Relaxed crystal structures

TiTeS (P21/m), relaxed in r2SCAN+D4:
{"group": "P2_1/m", "cell": {"a": 6.251, "b": 3.567, "c": 6.682, "beta": 96.55}, "sites": [["Ti", "2e", 0.2289, 0.25, 0.0033], ["Te", "2e", 0.6112, 0.25, 0.2647], ["S", "2e", 0.8878, 0.25, 0.7965]]}

Ti3Se2S4 (C2/m), relaxed in r2SCAN+D4:
{"group": "C2/m", "cell": {"a": 5.992, "b": 10.374, "c": 5.952, "beta": 89.26}, "sites": [["Ti", "2a", 0, 0, 0], ["Ti", "4g", 0, 0.3291, 0], ["Se", "4i", 0.3322, 0, 0.261], ["S", "8j", 0.3291, 0.3346, 0.2325]]}

HfTi4Se10 (P-3m1), relaxed in r2SCAN+D4:
{"group": "P-3m1", "cell": {"a": 3.597, "c": 30.815}, "sites": [["Hf", "1a", 0, 0, 0], ["Ti", "2c", 0, 0, 0.2032], ["Ti", "2c", 0, 0, 0.4011], ["Se", "2d", "1/3", "2/3", 0.0527], ["Se", "2d", "1/3", "2/3", 0.2519], ["Se", "2d", "1/3", "2/3", 0.4497], ["Se", "2d", "1/3", "2/3", 0.6476], ["Se", "2d", "1/3", "2/3", 0.8455]]}

HfTi4Se10 (C2/m), relaxed in r2SCAN+D4:
{"group": "C2/m", "cell": {"a": 6.229, "b": 17.984, "c": 6.167, "beta": 89.96}, "sites": [["Hf", "2a", 0, 0, 0], ["Ti", "4g", 0, 0.2012, 0], ["Ti", "4g", 0, 0.3987, 0], ["Se", "4i", 0.344, 0, 0.2488], ["Se", "8j", 0.3322, 0.2, 0.2438], ["Se", "8j", 0.3288, 0.3962, 0.2496]]}
